Relaxed surfaces of MgNiF6 (R-3)

Miller indices refer to the conventional cell with roughly a = 4.9 Å, c = 13.0 Å. A slab's termination, or an adsorbate's site, needn't be the most stable one. Unless it was free, the lattice is the bulk crystal's, which may come from another functional.

A (01-12) slab (18 F, 3 Mg and 3 Ni atoms), relaxed in r2SCAN+rVV10:
24
Lattice="4.7634 0 0 0 5.1361 0 0 0 24.5373" pbc="T T F"
F 0.633 0.175 7.109
F 3.94 1.858 8.216
F 3.328 4.549 8.238
Ni 0.002 0.352 8.705
Mg 2.452 2.94 8.911
F 1.439 1.293 9.164
F 0.803 3.969 9.18
F 4.118 0.553 10.393
F 3.164 3.109 10.696
F 0.983 2.366 11.686
F 1.613 4.793 11.74
Mg 0 0.718 12.269
Ni 2.382 3.286 12.269
F 3.15 1.78 12.798
F 3.78 4.207 12.851
F 1.599 3.463 13.841
F 0.646 0.884 14.144
F 3.325 0.144 15.373
F 3.961 2.604 15.358
Mg 2.311 3.632 15.627
Ni 4.761 1.084 15.832
F 1.436 2.024 16.3
F 0.823 4.715 16.321
F 4.131 1.262 17.429

A (0001) slab (36 F, 6 Mg and 6 Ni atoms), relaxed in r2SCAN+rVV10:
48
Lattice="4.7634 0 0 0 8.2505 0 0 0 27.3331" pbc="T T F"
F 3.114 0.331 8.181
F 0.666 6.627 8.207
F 0.943 1.472 8.285
F 3.346 5.329 8.291
F 3.053 2.787 8.365
F 0.726 4.14 8.377
Mg 0.015 8.198 9.065
Ni 2.383 1.517 9.277
Ni 4.748 5.375 9.277
F 1.635 0.081 10.251
F 3.894 1.385 10.292
F 3.972 6.83 10.254
F 1.652 2.623 10.441
F 4.037 4.225 10.426
F 1.426 5.551 10.382
Mg 0.002 2.804 11.515
Mg 2.381 6.813 11.477
F 0.658 1.269 12.616
F 3.138 2.885 12.65
F 0.94 4.114 12.646
F 0.766 7.033 12.629
F 3.318 8.177 12.63
F 3.095 5.401 12.666
Ni 0 0 13.667
Ni 2.382 4.125 13.667
F 1.446 0.073 14.704
F 3.998 1.217 14.704
F 1.668 2.849 14.668
F 3.823 4.137 14.688
F 1.625 5.366 14.683
F 4.105 6.981 14.717
Mg 4.762 5.447 15.818
Mg 2.383 1.438 15.856
F 0.726 4.025 16.907
F 3.112 5.627 16.892
F 3.337 2.7 16.951
F 0.87 6.866 17.041
F 0.792 1.421 17.08
F 3.128 8.17 17.083
Ni 0.015 2.875 18.056
Ni 2.38 6.733 18.056
Mg 4.749 0.053 18.268
F 1.417 2.921 19.042
F 4.037 4.111 18.956
F 1.71 5.463 18.969
F 3.82 6.778 19.048
F 4.097 1.624 19.126
F 1.65 7.919 19.152

A (01-12) slab (30 F, 5 Mg and 5 Ni atoms), relaxed in r2SCAN+rVV10 with the first 14 atoms held:
40
Lattice="4.7634 0 0 0 5.1361 0 0 0 31.5053" pbc="T T F"
F 3.142 1.761 12.754
F 3.824 4.179 12.781
F 1.699 3.473 13.893
F 0.682 0.89 14.128
F 3.321 0.185 15.24
F 4.003 2.602 15.267
Ni 0 1.077 15.753
Mg 2.382 3.645 15.753
F 0.76 4.688 16.238
F 1.443 1.97 16.265
F 4.081 1.264 17.377
F 3.064 3.818 17.612
F 0.939 3.112 18.724
F 1.621 0.394 18.751
F 0.629 0.177 7.09
F 3.923 1.856 8.19
F 3.316 4.546 8.209
Ni 4.751 0.353 8.682
Mg 2.433 2.941 8.881
F 1.417 1.297 9.157
F 0.788 3.974 9.166
F 4.1 0.55 10.365
F 3.11 3.102 10.673
F 0.955 2.388 11.736
F 1.621 4.804 11.772
Mg 4.753 0.716 12.23
Ni 2.386 3.286 12.277
Ni 2.377 4.005 19.228
Mg 0.01 1.439 19.275
F 3.142 2.487 19.733
F 3.808 4.903 19.769
F 1.653 4.189 20.832
F 0.664 1.605 21.14
F 3.347 0.858 22.349
F 3.975 3.317 22.339
Mg 2.33 4.35 22.624
Ni 0.012 1.802 22.823
F 0.841 0.298 23.316
F 1.447 2.745 23.296
F 4.134 1.978 24.415
